Relaxed point defects in SrSiCu2S4 (P3121)

Each is one defect in a periodic cell, named by the atoms that it adds and removes. Nearby atoms may have rearranged, and its site needn't be the most stable one. Unless it was free, the lattice is the bulk crystal's, which may come from another functional.

One S vacancy (Cu18S35Si9Sr9, charge +2), relaxed in r2SCAN:
71
Lattice="9.089 5.2475 0 0 10.495 0 0 0 15.0571" pbc="T T T"
Sr 4.676 8.111 0.039
Sr 1.686 2.826 0.062
Sr 7.783 13.507 0.075
S 1.679 7.931 0.822
S 7.741 7.945 0.813
S 4.721 13.21 0.848
Cu 5.328 4.868 1.354
Cu 2.288 10.095 1.354
Cu 8.39 10.064 1.384
S 1.383 4.759 2.416
S 4.379 10.021 2.423
S 7.386 4.788 2.479
Si 2.183 6.734 2.517
Si 8.231 6.743 2.523
S 7.343 11.718 2.548
Si 5.218 11.977 2.509
S 1.255 1.211 2.602
S 4.295 6.48 2.596
Cu 2.222 3.057 3.712
Cu 5.246 8.335 3.704
Cu 8.254 13.552 3.722
S 1.368 7.773 4.182
S 7.434 7.8 4.185
S 4.417 13.013 4.189
Sr 5.696 5.238 5.006
Sr 2.724 10.49 4.998
Sr 8.798 10.459 4.954
S 1.368 2.723 5.857
S 4.42 7.972 5.851
S 7.452 13.142 5.883
Cu 8.273 7.426 6.338
Cu 2.244 7.475 6.34
Cu 5.261 12.673 6.345
Si 2.158 3.799 7.508
S 4.272 3.996 7.483
Si 5.197 9.017 7.531
S 7.327 9.234 7.506
S 1.252 9.311 7.45
Si 8.24 14.239 7.53
S 7.358 5.682 7.557
S 1.369 5.774 7.604
S 4.358 10.975 7.606
Cu 8.245 11.118 8.187
Cu 5.279 5.635 8.701
Cu 2.267 10.942 8.714
S 1.546 2.607 9.191
S 4.712 7.79 9.212
S 7.788 13.02 9.26
Sr 7.735 7.42 9.959
Sr 1.751 7.682 9.956
Sr 4.764 12.817 9.987
S 6.024 5.037 10.864
S 3.042 10.375 10.87
Cu 1.881 3.083 11.304
Cu 4.553 8.701 11.351
Cu 7.637 14.004 11.376
S 3.444 6.939 12.426
S 0.415 1.699 12.45
S 6.543 8.764 12.467
Si 1.722 10.499 12.541
Si 4.749 5.26 12.553
S 0.456 8.786 12.586
S 6.454 12.282 12.568
S 3.465 3.57 12.724
Si 7.471 10.543 12.957
Cu 7.58 7.05 13.713
Cu 1.558 7.08 13.705
Cu 4.518 12.292 13.785
S 0.047 5.384 14.154
S 6.037 5.452 14.228
S 3.004 10.649 14.23

One S vacancy (Cu18S35Si9Sr9, charge -2), loosely relaxed in r2SCAN:
71
Lattice="9.089 5.2475 0 0 10.495 0 0 0 15.0571" pbc="T T T"
Sr 7.802 13.472 0.054
S 1.734 7.895 0.832
S 4.712 2.768 0.853
S 7.811 7.95 0.853
Cu 2.324 10.068 1.275
Cu 8.387 10.109 1.341
Cu 5.455 4.922 1.406
S 1.372 4.755 2.431
S 4.396 10.018 2.412
Si 2.21 6.709 2.519
Si 8.289 6.743 2.534
Si 5.214 11.992 2.481
S 1.315 1.211 2.566
S 7.469 4.778 2.606
S 7.332 11.718 2.593
S 4.32 6.453 2.661
Cu 2.242 3.058 3.692
Cu 5.263 8.343 3.703
Cu 8.308 13.518 3.77
S 1.4 7.746 4.198
S 7.453 7.81 4.191
S 4.425 12.997 4.196
Sr 2.717 10.46 4.997
Sr 8.768 10.457 5.011
Sr 5.745 5.22 5.05
S 1.37 2.677 5.812
S 4.415 7.942 5.853
S 7.444 13.151 5.89
Cu 8.285 7.404 6.346
Cu 2.245 7.387 6.363
Cu 5.261 12.636 6.359
S 4.251 3.967 7.446
Si 2.14 3.707 7.51
S 1.266 9.214 7.485
S 7.302 9.223 7.494
S 1.306 5.676 7.576
S 7.407 5.685 7.585
Si 5.19 8.967 7.557
S 4.355 10.931 7.599
Si 8.241 14.213 7.565
Cu 5.342 5.566 8.719
Cu 8.304 10.897 8.717
Cu 2.296 10.826 8.775
S 1.56 2.483 9.149
S 4.675 7.745 9.214
S 7.719 13.047 9.253
Sr 4.682 12.787 10.071
Sr 1.686 7.435 10.173
Sr 7.664 7.471 10.151
Cu 2.007 3.939 10.892
S 5.773 4.983 10.876
S 8.962 10.25 10.851
S 3.024 10.272 10.911
Cu 4.545 8.594 11.406
Cu 7.457 13.996 11.441
Si 3.799 4.749 11.99
S 0.531 1.787 12.442
S 6.387 12.225 12.523
S 3.418 6.858 12.564
S 6.478 8.754 12.643
S 0.362 8.852 12.592
Si 1.713 10.519 12.597
Si 7.677 10.527 12.552
Cu 4.909 3.655 13.627
Cu 1.464 7.047 13.651
Cu 7.803 6.909 13.777
S 3.016 10.685 14.231
S 9.026 10.681 14.209
S 6.286 5.35 14.37
Sr 1.815 2.904 14.928
Sr 4.777 7.918 15.002

One S vacancy (Cu18S35Si9Sr9, charge +1, atomic moments summing to 0.5 μB), loosely relaxed in r2SCAN:
71
Lattice="9.089 5.2475 0 0 10.495 0 0 0 15.0571" pbc="T T T"
Sr 1.672 2.875 0.028
Sr 4.697 8.149 0.003
Sr 7.75 13.393 0.013
S 1.686 7.938 0.821
S 7.738 7.946 0.819
S 4.716 13.2 0.853
Cu 8.377 10.094 1.334
Cu 5.334 4.861 1.355
Cu 2.283 10.099 1.353
S 1.362 4.773 2.429
S 4.37 10.024 2.435
S 7.403 4.776 2.454
Si 2.183 6.741 2.509
Si 8.233 6.739 2.51
Si 5.211 11.977 2.517
S 1.259 1.224 2.601
S 4.297 6.483 2.593
S 7.331 11.71 2.571
Cu 2.215 3.073 3.713
Cu 5.248 8.334 3.703
Cu 8.259 13.553 3.715
S 1.371 7.776 4.186
S 7.434 7.786 4.185
S 4.409 13.026 4.19
Sr 5.714 5.242 5.007
Sr 2.713 10.497 4.999
Sr 8.787 10.466 4.962
S 4.413 7.979 5.849
S 1.367 2.735 5.867
S 7.45 13.173 5.882
Cu 8.273 7.431 6.344
Cu 2.238 7.468 6.348
Cu 5.259 12.682 6.343
Si 2.153 3.795 7.534
S 4.267 3.997 7.497
Si 5.181 9.02 7.536
S 7.312 9.242 7.504
S 1.252 9.31 7.462
Si 8.235 14.257 7.543
S 7.367 5.706 7.586
S 1.349 5.769 7.615
S 4.351 10.984 7.605
Cu 8.228 11.107 8.252
Cu 5.284 5.642 8.71
Cu 2.263 10.956 8.728
S 1.526 2.614 9.215
S 4.673 7.794 9.204
S 7.784 13.041 9.267
Sr 7.675 7.502 10.039
Sr 1.719 7.667 10.002
Sr 4.782 12.806 10.042
S 6.039 5.054 10.868
S 3.026 10.361 10.874
Cu 1.88 3.096 11.336
Cu 4.571 8.704 11.363
Cu 7.593 13.951 11.439
S 3.447 6.936 12.433
S 0.407 1.699 12.458
S 6.512 8.779 12.533
Si 7.78 10.511 12.504
S 6.473 12.207 12.521
Si 4.76 5.261 12.555
S 0.46 8.781 12.6
Si 1.715 10.5 12.552
S 3.513 3.542 12.722
Cu 1.542 7.011 13.704
Cu 7.554 7.065 13.7
Cu 4.582 12.249 13.784
S 0.021 5.375 14.173
S 6.04 5.437 14.236
S 2.995 10.67 14.239

One S vacancy (Cu18S35Si9Sr9, charge -1, atomic moments summing to 0.6 μB), loosely relaxed in r2SCAN:
71
Lattice="9.089 5.2475 0 0 10.495 0 0 0 15.0571" pbc="T T T"
Sr 7.831 13.48 0.075
S 1.727 7.902 0.818
S 7.787 7.917 0.831
S 4.679 2.784 0.86
Cu 2.314 10.08 1.275
Cu 8.374 10.079 1.349
Cu 5.444 4.928 1.381
S 4.391 10.015 2.402
S 1.355 4.752 2.451
Si 2.198 6.708 2.513
Si 8.269 6.732 2.533
Si 5.205 11.986 2.479
S 1.295 1.202 2.58
S 7.447 4.77 2.576
S 4.306 6.457 2.64
S 7.322 11.715 2.577
Cu 2.223 3.051 3.716
Cu 5.247 8.336 3.7
Cu 8.304 13.516 3.743
S 1.395 7.75 4.189
S 7.441 7.805 4.185
S 4.415 12.993 4.19
Sr 5.737 5.225 5.035
Sr 2.719 10.457 4.992
Sr 8.764 10.465 5.021
S 1.364 2.675 5.849
S 4.418 7.938 5.85
S 7.449 13.169 5.873
Cu 5.271 12.639 6.347
Cu 2.245 7.393 6.355
Cu 8.274 7.415 6.35
S 4.268 3.977 7.426
Si 2.161 3.72 7.525
Si 5.195 8.965 7.548
S 1.271 9.238 7.475
S 7.308 9.235 7.501
Si 8.246 14.228 7.544
S 1.332 5.686 7.592
S 7.404 5.693 7.601
S 4.358 10.927 7.576
Cu 5.331 5.571 8.714
Cu 8.349 10.877 8.733
Cu 2.304 10.848 8.773
S 1.647 2.523 9.213
S 4.678 7.744 9.21
S 7.738 13.041 9.23
Sr 4.738 12.737 9.996
Sr 1.649 7.541 10.118
Sr 7.699 7.513 10.113
S 5.752 4.939 10.864
S 3.052 10.271 10.911
S 9.024 10.274 10.887
Cu 1.935 3.695 11.239
Cu 4.56 8.573 11.399
Cu 7.506 13.977 11.375
Si 3.866 4.722 12.036
S 0.562 1.832 12.437
S 3.375 6.813 12.49
S 6.418 12.246 12.51
S 6.484 8.768 12.632
S 0.364 8.897 12.605
Si 1.741 10.541 12.587
Si 7.701 10.536 12.563
Cu 1.457 7.057 13.637
Cu 4.978 3.558 13.679
Cu 7.71 6.965 13.692
S 3.023 10.712 14.232
S 9.024 10.687 14.23
S 6.212 5.361 14.32
Sr 1.74 2.876 15.024
Sr 4.728 7.961 14.989

One S vacancy (Cu18S35Si9Sr9, charge -3, atomic moments summing to 0.4 μB), loosely relaxed in r2SCAN:
71
Lattice="9.089 5.2475 0 0 10.495 0 0 0 15.0571" pbc="T T T"
Sr 7.773 13.458 0.009
S 1.725 7.889 0.829
S 7.806 7.957 0.848
S 4.673 2.786 0.879
Cu 2.326 10.059 1.273
Cu 8.399 10.123 1.301
Cu 5.446 4.931 1.395
S 1.364 4.755 2.436
S 4.391 10.011 2.424
Si 2.205 6.706 2.514
Si 8.285 6.744 2.522
Si 5.213 11.987 2.476
S 1.309 1.208 2.56
S 7.465 4.775 2.604
S 7.333 11.713 2.588
S 4.313 6.447 2.666
Cu 2.247 3.051 3.681
Cu 5.261 8.335 3.707
Cu 8.307 13.515 3.768
S 1.401 7.748 4.195
S 7.454 7.803 4.192
S 4.429 12.99 4.202
Sr 8.77 10.45 5.008
Sr 2.718 10.46 5.001
Sr 5.753 5.212 5.056
S 1.38 2.674 5.808
S 4.42 7.94 5.855
S 7.451 13.145 5.894
Cu 8.299 7.388 6.343
Cu 2.249 7.388 6.357
Cu 5.264 12.632 6.361
Si 2.151 3.702 7.514
S 4.262 3.967 7.455
S 1.276 9.213 7.488
S 7.314 9.218 7.486
S 1.315 5.671 7.554
S 7.412 5.677 7.587
Si 5.201 8.967 7.56
S 4.367 10.929 7.601
Si 8.25 14.207 7.574
Cu 8.33 10.884 8.73
Cu 5.355 5.556 8.757
Cu 2.316 10.83 8.778
S 1.561 2.477 9.139
S 4.675 7.747 9.21
S 7.738 13.036 9.258
Sr 4.716 12.814 10.139
Sr 1.691 7.404 10.186
Sr 7.653 7.482 10.179
S 9.023 10.228 10.836
Cu 2.047 3.931 10.856
S 5.824 5.027 10.909
S 3.029 10.278 10.908
Cu 4.537 8.591 11.407
Cu 7.448 13.986 11.458
Si 3.777 4.675 12.063
S 0.525 1.772 12.43
S 3.419 6.851 12.534
Si 7.635 10.573 12.489
S 0.367 8.84 12.582
S 6.461 8.761 12.646
Si 1.71 10.508 12.591
S 6.303 12.304 12.617
Cu 1.47 7.028 13.64
Cu 4.866 3.66 13.72
Cu 7.766 6.97 13.729
S 3.004 10.692 14.232
S 8.997 10.695 14.172
S 6.301 5.371 14.377
Sr 1.818 2.96 14.854
Sr 4.76 7.893 14.963

One Sr vacancy (Cu18S36Si9Sr8, charge -2), relaxed in r2SCAN:
71
Lattice="9.089 5.2475 0 0 10.495 0 0 0 15.0571" pbc="T T T"
Sr 1.664 2.854 0.036
Sr 4.694 8.144 0.032
Sr 7.729 13.371 0.035
S 1.674 7.918 0.828
S 7.713 7.938 0.819
S 4.72 13.177 0.817
Cu 5.326 4.841 1.353
Cu 2.316 10.054 1.423
Cu 8.365 10.087 1.361
S 1.365 4.721 2.418
S 7.418 4.772 2.424
S 4.413 10.005 2.391
Si 2.154 6.7 2.527
Si 8.275 6.734 2.504
Si 5.191 11.96 2.529
S 1.274 1.211 2.569
S 4.281 6.456 2.583
S 7.325 11.71 2.587
Cu 2.246 2.972 3.732
Cu 5.195 8.33 3.727
Cu 8.263 13.558 3.715
S 4.447 2.586 4.154
S 1.357 7.734 4.169
S 7.427 7.77 4.166
Sr 5.759 5.242 5.015
Sr 8.803 10.49 5.014
S 1.364 2.765 5.843
S 4.455 7.903 5.87
S 7.428 13.21 5.866
Cu 8.289 7.443 6.341
Cu 2.259 7.542 6.278
Cu 5.213 12.674 6.32
Si 2.149 3.79 7.501
S 4.275 4.027 7.472
Si 5.185 9.026 7.503
S 1.266 9.268 7.476
S 7.319 9.269 7.471
Si 8.266 14.255 7.528
S 7.407 5.719 7.605
S 1.369 5.773 7.603
S 4.404 10.98 7.629
Cu 2.307 10.929 8.622
Cu 5.319 5.645 8.709
Cu 8.371 10.897 8.692
S 1.651 2.562 9.191
S 4.698 7.801 9.209
S 7.696 13.037 9.203
Sr 1.67 7.622 9.998
Sr 7.73 7.599 10
Sr 4.696 12.824 9.999
S 6.058 5.081 10.881
S 3.002 10.337 10.859
S 9.087 10.335 10.878
Cu 1.549 3.439 11.338
Cu 4.57 8.704 11.339
Cu 7.61 13.93 11.341
S 0.414 1.692 12.458
Si 4.741 5.249 12.542
S 3.448 6.946 12.462
Si 1.717 10.496 12.542
Si 7.772 10.499 12.541
S 6.472 12.19 12.47
S 3.459 3.547 12.605
S 0.427 8.795 12.611
S 6.488 8.797 12.6
Cu 1.528 7.035 13.713
Cu 7.585 7.041 13.71
Cu 4.544 12.277 13.719
S 6.033 5.418 14.223
S 2.985 10.657 14.238
S 9.062 10.661 14.223

One Sr vacancy (Cu18S36Si9Sr8, charge -1, atomic moments summing to 0.9 μB), relaxed in r2SCAN:
71
Lattice="9.089 5.2475 0 0 10.495 0 0 0 15.0571" pbc="T T T"
Sr 1.664 2.864 0.02
Sr 4.694 8.143 0.018
Sr 7.728 13.378 0.015
S 1.678 7.912 0.833
S 7.716 7.937 0.824
S 4.721 13.178 0.818
Cu 5.322 4.842 1.352
Cu 2.316 10.052 1.424
Cu 8.369 10.08 1.359
S 1.364 4.714 2.437
S 7.415 4.766 2.423
S 4.421 10.011 2.395
Si 2.163 6.693 2.526
Si 8.268 6.729 2.502
Si 5.202 11.968 2.523
S 1.271 1.203 2.568
S 4.288 6.459 2.592
S 7.337 11.712 2.585
Cu 2.249 2.946 3.73
Cu 5.214 8.35 3.722
Cu 8.283 13.558 3.71
S 4.457 2.598 4.148
S 1.358 7.725 4.18
S 7.429 7.762 4.175
Sr 5.764 5.245 5.021
Sr 8.79 10.485 5.023
S 1.359 2.776 5.842
S 4.46 7.905 5.857
S 7.426 13.224 5.857
Cu 8.294 7.441 6.345
Cu 2.27 7.539 6.282
Cu 5.215 12.646 6.303
Si 2.156 3.79 7.506
S 4.282 4.022 7.468
Si 5.185 9.023 7.506
S 1.26 9.261 7.467
S 7.317 9.272 7.468
Si 8.257 14.261 7.538
S 7.408 5.727 7.611
S 1.373 5.775 7.604
S 4.393 10.977 7.613
Cu 2.304 10.925 8.613
Cu 5.316 5.646 8.71
Cu 8.373 10.898 8.692
S 1.651 2.561 9.19
S 4.69 7.803 9.203
S 7.693 13.038 9.203
Sr 1.663 7.616 10.015
Sr 7.726 7.601 10.013
Sr 4.695 12.828 10.011
S 6.052 5.084 10.881
S 2.991 10.335 10.855
S 9.083 10.335 10.878
Cu 1.548 3.443 11.34
Cu 4.567 8.708 11.337
Cu 7.607 13.935 11.343
S 0.413 1.697 12.461
Si 4.737 5.251 12.543
S 3.448 6.951 12.463
Si 1.709 10.496 12.543
Si 7.768 10.499 12.542
S 6.472 12.193 12.471
S 3.456 3.547 12.609
S 0.424 8.795 12.614
S 6.484 8.799 12.602
Cu 1.528 7.034 13.711
Cu 7.583 7.042 13.71
Cu 4.544 12.273 13.717
S 6.028 5.421 14.226
S 2.984 10.657 14.239
S 9.062 10.665 14.224

One Si vacancy (Cu18S36Si8Sr9, charge -4), loosely relaxed in r2SCAN:
71
Lattice="9.089 5.2475 0 0 10.495 0 0 0 15.0571" pbc="T T T"
S 1.684 7.942 0.846
S 7.72 7.908 0.836
S 4.744 13.221 0.851
Cu 5.339 4.876 1.342
Cu 8.385 10.055 1.314
Cu 2.404 10.17 1.319
S 1.35 4.767 2.44
S 7.409 4.786 2.449
Si 2.179 6.734 2.489
Si 8.254 6.741 2.511
Si 5.242 12.017 2.507
S 1.27 1.197 2.629
S 4.299 6.483 2.613
S 4.41 10.051 2.555
S 7.355 11.708 2.593
Cu 2.219 3.076 3.685
Cu 5.278 8.327 3.735
Cu 8.304 13.576 3.664
S 4.421 2.589 4.172
S 1.396 7.781 4.186
S 7.46 7.782 4.201
Sr 5.754 5.246 5.016
Sr 2.725 10.489 5.018
Sr 8.804 10.493 5.022
S 1.397 2.719 5.843
S 7.463 13.219 5.82
S 4.43 7.916 5.854
Cu 5.294 12.672 6.296
Cu 2.244 7.43 6.353
Cu 8.315 7.432 6.368
S 4.295 4.003 7.447
S 1.261 9.28 7.436
Si 2.173 3.768 7.548
Si 5.228 8.977 7.54
S 7.343 9.268 7.472
S 4.409 10.95 7.48
Si 8.243 14.251 7.525
S 1.354 5.737 7.595
S 7.408 5.717 7.582
Cu 5.333 5.631 8.718
Cu 2.387 10.842 8.73
Cu 8.385 10.939 8.737
S 1.665 2.56 9.193
S 4.713 7.774 9.197
S 7.685 13.073 9.192
Sr 4.626 12.731 10.105
Sr 7.759 7.541 10.197
Sr 1.596 7.986 10.32
S 3.102 10.427 10.815
S 5.993 5.034 10.881
S 9.064 10.375 10.875
Cu 4.594 8.861 11.313
Cu 7.602 13.903 11.419
Cu 1.442 3.401 11.464
S 0.335 1.657 12.383
Si 4.671 5.255 12.546
S 3.417 6.973 12.472
Si 7.741 10.501 12.542
S 6.409 12.158 12.46
S 3.448 3.519 12.619
S 6.433 8.827 12.608
S 0.321 8.852 12.691
Cu 1.406 7.088 13.589
Cu 7.589 7.054 13.626
Cu 4.593 12.133 13.78
S 5.97 5.483 14.229
S 9.036 10.636 14.229
S 3.118 10.566 14.293
Sr 1.598 2.506 14.78
Sr 7.75 13.433 14.893
Sr 4.635 8.261 14.984

One Si vacancy (Cu18S36Si8Sr9, charge -3, atomic moments summing to 0.8 μB), loosely relaxed in r2SCAN:
71
Lattice="9.089 5.2475 0 0 10.495 0 0 0 15.0571" pbc="T T T"
S 7.731 7.916 0.825
S 1.681 7.966 0.847
S 4.744 13.219 0.846
Cu 5.338 4.873 1.348
Cu 8.392 10.062 1.298
Cu 2.408 10.181 1.31
S 1.356 4.769 2.424
S 7.411 4.793 2.448
Si 2.181 6.737 2.484
Si 8.256 6.748 2.513
S 4.413 10.051 2.546
Si 5.244 12.014 2.511
S 1.271 1.202 2.627
S 4.3 6.488 2.603
S 7.359 11.714 2.578
Cu 2.221 3.079 3.685
Cu 5.276 8.326 3.732
Cu 8.303 13.576 3.669
S 4.424 2.587 4.17
S 1.396 7.776 4.181
S 7.459 7.788 4.196
Sr 5.748 5.247 5.019
Sr 2.728 10.49 5.018
Sr 8.805 10.494 5.021
S 1.397 2.725 5.845
S 7.46 13.215 5.824
S 4.43 7.918 5.855
Cu 5.291 12.674 6.3
Cu 2.245 7.424 6.351
Cu 8.314 7.433 6.364
S 1.261 9.274 7.429
S 4.297 3.995 7.46
Si 5.232 8.979 7.535
S 7.348 9.265 7.481
S 4.412 10.949 7.49
Si 8.245 14.247 7.523
Si 2.176 3.762 7.553
S 1.361 5.734 7.611
S 7.411 5.713 7.587
Cu 5.333 5.628 8.711
Cu 2.392 10.821 8.733
Cu 8.391 10.931 8.749
S 1.662 2.534 9.191
S 4.722 7.772 9.197
S 7.697 13.068 9.203
Sr 4.621 12.704 10.091
Sr 7.742 7.534 10.155
Sr 1.63 7.945 10.245
S 3.084 10.402 10.826
S 5.963 5.04 10.884
S 0.008 5.09 10.884
Cu 4.606 8.859 11.299
Cu 7.548 13.927 11.437
Cu 1.438 3.336 11.466
S 0.313 1.602 12.426
S 3.415 6.987 12.468
Si 7.773 10.501 12.544
S 6.431 12.16 12.468
S 3.442 3.501 12.628
Si 4.643 5.254 12.551
S 6.444 8.84 12.612
S 0.28 8.907 12.651
Cu 7.555 7.039 13.609
Cu 1.393 7.173 13.578
Cu 4.605 12.136 13.792
S 5.95 5.483 14.228
S 9.076 10.682 14.218
S 3.108 10.574 14.275
Sr 1.622 2.527 14.843
Sr 4.64 8.276 15.006
Sr 7.739 13.453 14.962

One interstitial S atom (Cu18S37Si9Sr9, charge -2), loosely relaxed in r2SCAN:
73
Lattice="9.089 5.2475 0 0 10.495 0 0 0 15.0571" pbc="T T T"
Sr 4.588 7.972 0.03
Sr 7.724 13.383 0.025
Sr 1.677 2.927 0.083
S 2.95 5.484 0.264
S 7.691 7.89 0.849
S 4.804 13.083 0.817
S 1.493 8.124 0.904
Cu 5.096 4.868 1.171
Cu 8.308 10.035 1.376
Cu 2.322 10.151 1.377
Si 2.259 6.493 2.165
S 4.397 9.972 2.449
S 7.371 4.752 2.493
Si 8.218 6.692 2.531
Si 5.24 11.921 2.519
S 1.25 1.207 2.622
S 1.152 4.701 2.694
S 7.335 11.673 2.664
S 4.351 6.495 2.759
Cu 2.248 3.011 3.717
Cu 8.394 13.564 3.668
Cu 5.26 8.345 3.788
S 1.455 7.703 4.098
S 7.459 7.784 4.205
S 4.418 12.991 4.178
Sr 2.668 10.374 4.948
Sr 5.747 5.238 5.021
Sr 8.772 10.565 5.096
S 7.442 13.249 5.84
S 1.401 2.679 5.885
S 4.416 7.951 5.891
Cu 2.173 7.403 6.248
Cu 8.303 7.446 6.348
Cu 5.273 12.671 6.338
Si 2.174 3.736 7.549
S 4.291 4.005 7.477
Si 5.202 9.005 7.545
S 1.265 9.242 7.478
S 7.321 9.256 7.502
Si 8.239 14.255 7.529
S 1.378 5.711 7.636
S 7.425 5.731 7.611
S 4.367 10.964 7.582
Cu 5.338 5.638 8.708
Cu 2.294 10.885 8.719
Cu 8.379 10.87 8.738
S 1.666 2.546 9.239
S 4.693 7.792 9.213
S 7.732 13.024 9.193
Sr 4.716 12.832 10.022
Sr 1.683 7.585 10.052
Sr 7.735 7.588 10.084
S 6.108 5.076 10.831
S 3.033 10.343 10.878
S 9.067 10.325 10.915
Cu 4.581 8.702 11.335
Cu 7.672 13.957 11.338
Cu 1.556 3.471 11.393
S 3.486 6.93 12.359
S 6.453 12.204 12.399
S 0.446 1.708 12.483
S 3.525 3.523 12.531
Si 4.788 5.244 12.505
S 0.481 8.76 12.585
S 6.451 8.786 12.618
Si 1.717 10.488 12.561
Si 7.707 10.5 12.564
Cu 7.611 7.061 13.706
Cu 4.554 12.273 13.701
Cu 1.625 6.919 13.907
S 6.154 5.37 14.142
S 3.026 10.652 14.227
S 8.911 10.696 14.27

One interstitial S atom (Cu18S37Si9Sr9, charge -1, atomic moments summing to 0.8 μB), loosely relaxed in r2SCAN:
73
Lattice="9.089 5.2475 0 0 10.495 0 0 0 15.0571" pbc="T T T"
Sr 4.648 8.048 0.019
Sr 7.694 13.365 0.007
Sr 1.676 2.942 0.069
S 3.005 5.567 0.281
S 7.689 7.904 0.834
S 4.759 13.121 0.821
S 1.461 8.116 0.909
Cu 5.083 4.925 1.26
Cu 8.306 10.048 1.367
Cu 2.317 10.145 1.355
Si 2.213 6.537 2.239
S 4.385 9.994 2.445
S 7.332 4.758 2.458
Si 8.2 6.702 2.514
Si 5.222 11.95 2.527
S 1.226 1.187 2.614
S 7.319 11.688 2.637
S 1.149 4.703 2.676
S 4.318 6.488 2.787
Cu 8.375 13.565 3.646
Cu 2.219 2.997 3.714
Cu 5.26 8.361 3.778
S 1.442 7.713 4.091
S 7.446 7.772 4.198
S 4.402 13.009 4.182
Sr 2.669 10.405 4.975
Sr 5.753 5.241 5.064
Sr 8.755 10.549 5.089
S 7.445 13.25 5.827
S 1.39 2.674 5.882
S 4.409 7.955 5.883
Cu 2.177 7.4 6.249
Cu 8.298 7.431 6.348
Cu 5.277 12.668 6.338
Si 2.176 3.731 7.544
S 4.294 3.998 7.481
Si 5.206 9.002 7.543
S 1.271 9.241 7.468
S 7.324 9.249 7.495
Si 8.245 14.248 7.525
S 1.373 5.705 7.618
S 7.43 5.721 7.617
S 4.375 10.962 7.584
Cu 5.343 5.629 8.711
Cu 2.304 10.875 8.715
Cu 8.38 10.865 8.73
S 1.667 2.53 9.227
S 4.704 7.785 9.212
S 7.742 13.019 9.194
Sr 1.693 7.58 10.023
Sr 4.719 12.822 10.022
Sr 7.744 7.579 10.07
S 6.112 5.062 10.842
S 0.001 5.066 10.906
S 3.034 10.329 10.881
Cu 4.599 8.71 11.335
Cu 7.67 13.926 11.349
Cu 1.553 3.43 11.38
S 3.496 6.926 12.356
S 6.465 12.187 12.422
S 0.444 1.672 12.481
S 3.513 3.516 12.541
Si 4.788 5.228 12.505
S 0.495 8.729 12.611
S 6.478 8.78 12.621
Si 1.731 10.469 12.566
Si 7.739 10.491 12.552
Cu 7.614 7.038 13.708
Cu 4.557 12.277 13.703
Cu 1.681 6.948 13.918
S 6.14 5.363 14.154
S 3.037 10.649 14.233
S 8.961 10.684 14.262

One interstitial Sr atom (Cu18S36Si9Sr10, charge +2), loosely relaxed in r2SCAN:
73
Lattice="9.089 5.2475 0 0 10.495 0 0 0 15.0571" pbc="T T T"
Sr 1.447 2.396 0.02
Sr 3.043 5.318 0.004
Sr 4.905 8.417 0.03
Sr 7.778 13.337 0.011
S 7.744 7.848 0.862
S 1.741 7.858 0.876
S 4.662 13.143 0.852
Cu 2.314 9.999 1.431
Cu 8.388 10.004 1.385
Cu 5.425 4.621 1.728
S 1.391 4.73 2.457
S 7.514 4.675 2.479
S 4.38 9.988 2.509
S 4.327 6.435 2.585
Si 2.182 6.746 2.642
Si 8.253 6.666 2.582
S 7.328 11.661 2.563
Si 5.209 11.948 2.558
S 1.278 1.138 2.668
Cu 2.234 3.026 3.73
Cu 5.266 8.286 3.744
Cu 8.285 13.454 3.748
S 7.441 7.724 4.216
S 4.432 13.014 4.212
S 1.374 7.735 4.286
Sr 5.766 5.196 5.094
Sr 8.754 10.428 5.071
Sr 2.732 10.461 5.097
S 1.393 2.667 5.864
S 4.419 7.904 5.869
S 7.442 13.137 5.869
Cu 2.263 7.39 6.433
Cu 8.314 7.381 6.371
Cu 5.271 12.622 6.367
Si 2.191 3.705 7.547
S 4.303 3.955 7.485
Si 5.222 8.95 7.544
S 1.256 9.236 7.476
S 7.333 9.211 7.481
Si 8.233 14.194 7.54
S 1.351 5.66 7.602
S 7.421 5.667 7.599
S 4.397 10.912 7.611
Cu 5.336 5.6 8.673
Cu 2.317 10.843 8.71
Cu 8.371 10.829 8.719
S 1.679 2.488 9.223
S 4.709 7.73 9.217
S 7.726 12.972 9.211
Sr 1.702 7.574 9.935
Sr 7.766 7.53 9.983
Sr 4.721 12.753 10.018
S 6.076 5.008 10.828
S 0.042 5.067 10.887
S 3.039 10.263 10.87
Cu 4.605 8.654 11.338
Cu 7.574 13.854 11.333
Cu 1.564 3.393 11.355
S 0.408 1.613 12.428
Si 4.802 5.198 12.466
S 3.47 6.905 12.489
Si 1.714 10.416 12.506
Si 7.789 10.427 12.526
S 6.491 12.122 12.522
S 6.526 8.718 12.573
S 0.364 8.771 12.591
S 3.455 3.509 12.651
Cu 1.288 6.798 13.053
Cu 7.568 6.952 13.697
Cu 4.538 12.198 13.716
S 0.016 5.307 14.227
S 2.989 10.564 14.228
S 5.97 5.397 14.253
